Relaxed structures: P-6m2 WN(10-10) on I-4 ZnIn2Se4(100)

8 cells of WN(10-10) on 1 of ZnIn2Se4(100), with [1-210] along [010]; the film is strained by +0.3% and +0.0% in the plane and +0.1% along its normal. The learned potential PET-MAD placed the film on the substrate, for up to three pairs of terminations. DFT then relaxed up to 6 Å on each side of the interface, with the rest of the substrate held and the rest of the film rigid, and the same atoms of each slab alone.

The interface (16 In, 40 N, 32 Se, 40 W and 8 Zn atoms), relaxed in r2SCAN+rVV10:
136
Lattice="5.7044 0 0 0 11.5475 0 0 0 50.4" pbc="T T F"
Se 4.326 10.201 6.913
Se 1.536 7.035 6.962
In 0.022 8.534 8.278
Zn 2.514 6.176 8.871
In 3.219 11.057 8.962
Se 1.354 4.264 9.837
Se 4.468 1.53 9.959
Se 4.177 7.357 10.11
Se 1.326 9.952 10.208
Zn 0.011 0.024 11.495
In 2.836 2.9 11.478
In 5.69 5.774 11.481
Se 4.202 10.03 12.708
Se 1.624 7.292 12.83
Se 1.229 1.518 12.982
Se 4.354 4.256 13.103
In 2.852 0 14.332
Zn 2.852 5.774 14.332
In 0 8.661 14.332
Se 1.35 4.256 15.561
Se 4.476 1.518 15.682
Se 4.081 7.292 15.834
Se 1.502 10.03 15.956
Zn 0 0 17.184
In 2.852 2.887 17.184
In 0 5.774 17.184
Se 4.202 10.03 18.413
Se 1.624 7.292 18.534
Se 1.229 1.518 18.686
Se 4.354 4.256 18.808
In 2.852 0 20.036
Zn 2.852 5.774 20.036
In 0 8.661 20.036
Se 1.35 4.256 21.265
Se 4.476 1.518 21.387
Se 4.081 7.292 21.539
Se 1.502 10.03 21.66
Zn 0 0 22.889
In 2.852 2.887 22.889
In 0 5.774 22.889
Se 4.202 10.03 24.117
Se 1.624 7.292 24.239
Se 1.23 1.503 24.387
Se 4.353 4.276 24.512
Zn 2.846 5.816 25.741
In 0.011 8.67 25.741
In 2.863 11.537 25.748
Se 1.54 4.163 26.99
Se 4.368 1.607 27.086
Se 4.105 7.31 27.276
Se 1.49 10.033 27.393
In 5.368 5.27 28.246
Zn 0.312 0.412 28.316
In 2.833 2.762 28.954
Se 1.319 1.241 30.23
Se 4.183 4.48 30.281
N 0.022 0.049 33.04
N 2.886 0.049 33.043
N 0.028 2.944 33.05
N 2.88 2.943 33.03
N 0.032 5.839 33.033
N 2.875 5.84 33.04
N 0.028 8.719 33.03
N 2.88 8.719 33.031
W 1.458 1.5 33.734
W 4.31 1.501 33.745
W 1.452 4.388 33.745
W 4.307 4.389 33.738
W 1.458 7.277 33.748
W 4.308 7.275 33.746
W 1.454 10.162 33.746
W 4.304 10.161 33.749
N 1.454 0.06 35.394
N 4.307 0.061 35.403
N 1.456 2.945 35.396
N 4.305 2.942 35.397
N 1.453 5.83 35.401
N 4.307 5.832 35.395
N 1.454 8.72 35.399
N 4.307 8.719 35.399
W 0.031 1.502 36.173
W 2.875 1.502 36.172
W 0.025 4.387 36.173
W 2.884 4.388 36.171
W 0.028 7.275 36.174
W 2.879 7.275 36.173
W 0.028 10.162 36.175
W 2.88 10.163 36.174
N 0.028 0.057 37.827
N 2.881 0.057 37.827
N 0.028 2.944 37.827
N 2.881 2.944 37.827
N 0.028 5.831 37.827
N 2.881 5.831 37.827
N 0.028 8.718 37.827
N 2.881 8.718 37.827
W 1.455 1.5 38.649
W 4.307 1.5 38.649
W 1.455 4.387 38.649
W 4.307 4.387 38.649
W 1.455 7.274 38.649
W 4.307 7.274 38.649
W 1.455 10.161 38.649
W 4.307 10.161 38.649
N 1.454 0.058 40.282
N 4.307 0.058 40.282
N 1.454 2.945 40.282
N 4.307 2.945 40.282
N 1.454 5.832 40.282
N 4.307 5.832 40.282
N 1.454 8.719 40.282
N 4.307 8.719 40.282
W 0.027 1.499 41.126
W 2.879 1.499 41.126
W 0.027 4.386 41.126
W 2.879 4.386 41.126
W 0.027 7.273 41.126
W 2.879 7.273 41.126
W 0.027 10.16 41.126
W 2.879 10.16 41.126
N 0.029 0.055 42.779
N 2.882 0.055 42.779
N 0.029 2.942 42.779
N 2.882 2.942 42.779
N 0.029 5.829 42.779
N 2.882 5.829 42.779
N 0.029 8.716 42.779
N 2.882 8.716 42.779
W 1.455 1.498 43.489
W 4.307 1.498 43.489
W 1.455 4.385 43.489
W 4.307 4.385 43.489
W 1.455 7.272 43.489
W 4.307 7.272 43.489
W 1.455 10.159 43.489
W 4.307 10.159 43.489

The strained slab of P-6m2 WN(10-10) alone (40 N and 40 W atoms), relaxed in r2SCAN+rVV10:
80
Lattice="5.7044 0 0 0 11.5475 0 0 0 24" pbc="T T F"
N 0.026 0.065 6.76
N 2.879 0.065 6.76
N 0.026 2.952 6.76
N 2.879 2.952 6.76
N 0.026 5.839 6.76
N 2.879 5.839 6.76
N 0.026 8.726 6.76
N 2.879 8.726 6.76
W 1.453 1.508 7.471
W 4.305 1.508 7.471
W 1.452 4.395 7.471
W 4.304 4.395 7.471
W 1.453 7.282 7.471
W 4.305 7.282 7.471
W 1.452 10.169 7.471
W 4.304 10.169 7.471
N 1.452 0.065 9.124
N 4.304 0.065 9.124
N 1.452 2.952 9.124
N 4.304 2.952 9.124
N 1.452 5.839 9.124
N 4.304 5.839 9.124
N 1.452 8.726 9.124
N 4.304 8.726 9.124
W 0.026 1.509 9.899
W 2.878 1.509 9.899
W 0.026 4.395 9.899
W 2.878 4.395 9.899
W 0.026 7.282 9.899
W 2.878 7.282 9.899
W 0.026 10.169 9.899
W 2.878 10.169 9.899
N 0.026 0.064 11.553
N 2.879 0.064 11.553
N 0.026 2.951 11.553
N 2.879 2.951 11.553
N 0.026 5.838 11.553
N 2.879 5.838 11.553
N 0.026 8.725 11.553
N 2.879 8.725 11.553
W 1.452 1.508 12.375
W 4.305 1.508 12.375
W 1.452 4.395 12.375
W 4.305 4.395 12.375
W 1.452 7.282 12.375
W 4.305 7.282 12.375
W 1.452 10.168 12.375
W 4.305 10.168 12.375
N 1.452 0.066 14.008
N 4.304 0.066 14.008
N 1.452 2.953 14.008
N 4.304 2.953 14.008
N 1.452 5.839 14.008
N 4.304 5.839 14.008
N 1.452 8.726 14.008
N 4.304 8.726 14.008
W 0.025 1.506 14.852
W 2.877 1.506 14.852
W 0.025 4.393 14.852
W 2.877 4.393 14.852
W 0.025 7.28 14.852
W 2.877 7.28 14.852
W 0.025 10.167 14.852
W 2.877 10.167 14.852
N 0.027 0.062 16.506
N 2.88 0.062 16.506
N 0.027 2.949 16.506
N 2.88 2.949 16.506
N 0.027 5.836 16.506
N 2.88 5.836 16.506
N 0.027 8.723 16.506
N 2.88 8.723 16.506
W 1.453 1.505 17.215
W 4.305 1.505 17.215
W 1.453 4.392 17.215
W 4.305 4.392 17.215
W 1.453 7.279 17.215
W 4.305 7.279 17.215
W 1.453 10.166 17.215
W 4.305 10.166 17.215
